Relaxed structures: F-43m AlAs(110) on P42/mnm Bi2MgO6(110)

3 cells of AlAs(110) on 1 of Bi2MgO6(110), with [1-1-2] along [1-10]; the film is strained by −0.5% and −1.7% in the plane and +0.8% along its normal. The learned potential PET-MAD placed the film on the substrate, for up to three pairs of terminations. DFT then relaxed up to 6 Å on each side of the interface, with the rest of the substrate held and the rest of the film rigid, and the same atoms of each slab alone.

The strained slab of F-43m AlAs(110) alone (27 Al and 27 As atoms), relaxed in r2SCAN+rVV10:
54
Lattice="6.825 0 0 0 9.7636 0 0 0 30.24" pbc="T T F"
As 3.219 0.871 6.817
As 5.495 4.126 6.816
As 0.944 7.379 6.816
Al 5.312 1.827 7.504
Al 0.763 5.081 7.504
Al 3.036 8.336 7.504
Al 2.261 1.569 8.971
Al 4.536 4.824 8.971
Al 6.811 8.079 8.97
As 6.787 0.762 9.087
As 2.237 4.016 9.087
As 4.512 7.271 9.086
As 3.347 0.784 11.058
Al 5.65 1.59 11.105
As 5.622 4.039 11.058
Al 1.099 4.845 11.105
As 1.072 7.294 11.058
Al 3.374 8.099 11.105
As 6.782 0.768 13.1
Al 2.247 1.581 13.1
As 2.232 4.022 13.1
Al 4.522 4.835 13.1
As 4.507 7.277 13.1
Al 6.797 8.09 13.1
As 3.369 0.768 15.119
Al 5.66 1.581 15.119
As 5.644 4.022 15.119
Al 1.11 4.835 15.119
As 1.094 7.277 15.119
Al 3.385 8.09 15.119
As 6.782 0.768 17.137
Al 2.247 1.581 17.137
As 2.232 4.022 17.137
Al 4.522 4.835 17.137
As 4.507 7.277 17.137
Al 6.797 8.09 17.137
Al 5.646 1.593 19.13
Al 1.097 4.848 19.13
Al 3.372 8.103 19.13
As 3.346 0.787 19.176
As 5.621 4.041 19.176
As 1.071 7.296 19.176
As 6.787 0.764 21.141
As 2.236 4.019 21.141
As 4.511 7.274 21.141
Al 2.259 1.573 21.268
Al 4.534 4.827 21.268
Al 6.809 8.082 21.268
Al 5.301 1.835 22.715
Al 0.751 5.089 22.715
Al 3.026 8.344 22.715
As 3.219 0.871 23.415
As 5.494 4.126 23.415
As 0.944 7.381 23.415
